Relaxed point defects in Ba4Ta2Se9 (C2/c)

Each is one defect in a periodic cell, named by the atoms that it adds and removes. Nearby atoms may have rearranged, and its site needn't be the most stable one. Unless it was free, the lattice is the bulk crystal's, which may come from another functional.

One Ta vacancy (Ba16Se36Ta7, net moment 1 μB), relaxed in r2SCAN:
59
Lattice="10.5205 0 0.0139 -15.7807 12.3916 -0.0208 10.673 0 14.6001" pbc="T T T"
Se -11.263 10.2 0.046
Se 6.29 1.664 0.203
Se -6.79 10.463 0.178
Se 3.278 3.621 0.994
Ba -3.84 11.302 1.435
Ba -1.263 6.78 1.741
Ta 7.529 3.045 1.868
Se 1.877 5.309 1.928
Ba -6.433 7.636 1.906
Se 9.42 1.257 2.119
Se -4.165 5.241 2.161
Ba -9.141 11.443 2.263
Se 1.267 8.263 3.614
Se 6.115 1.99 3.729
Se -1.158 3.826 3.678
Se -1.678 10.604 3.725
Se -6.077 10.387 3.768
Ba 9.107 0.889 5.27
Se 4.305 7.033 5.327
Ta -0.51 9.246 5.372
Ba 6.626 4.685 5.497
Ba 1.354 5.415 5.482
Se -1.633 7.061 5.453
Se -9.12 11.148 5.502
Ta -7.252 9.224 5.607
Ba 4.085 0.919 5.982
Se 11.593 1.889 7.152
Se 1.377 8.229 7.246
Se 3.945 4.044 7.315
Se -1.646 10.279 7.334
Se 7.014 1.927 7.42
Se -6.07 10.208 7.47
Ba 1.398 11.29 8.758
Se 6.926 5.316 8.929
Ta 12.648 3.068 9.067
Ba 4.001 6.908 9.06
Se 14.576 1.133 9.227
Se 1.04 5.246 9.207
Ba -1.264 7.562 9.16
Ta 5.876 3.113 9.289
Ba -3.832 11.424 9.567
Se 11.403 2.024 10.898
Se 4.01 4.076 10.913
Se -0.817 10.33 10.925
Se 6.553 8.35 10.996
Se 7.183 2.205 11.092
Se 3.61 10.654 11.109
Ba 14.851 0.878 12.447
Se 9.652 7.028 12.514
Ba 6.629 5.429 12.744
Ta 4.845 9.356 12.727
Se -3.701 11.289 12.82
Ta -1.892 9.22 12.89
Ba 12.009 4.694 12.998
Se 3.642 7.251 12.964
Ba 9.357 1.03 13.315
Se 9.076 4.101 14.496
Se 12.664 1.877 14.585
Se 6.823 8.257 14.576
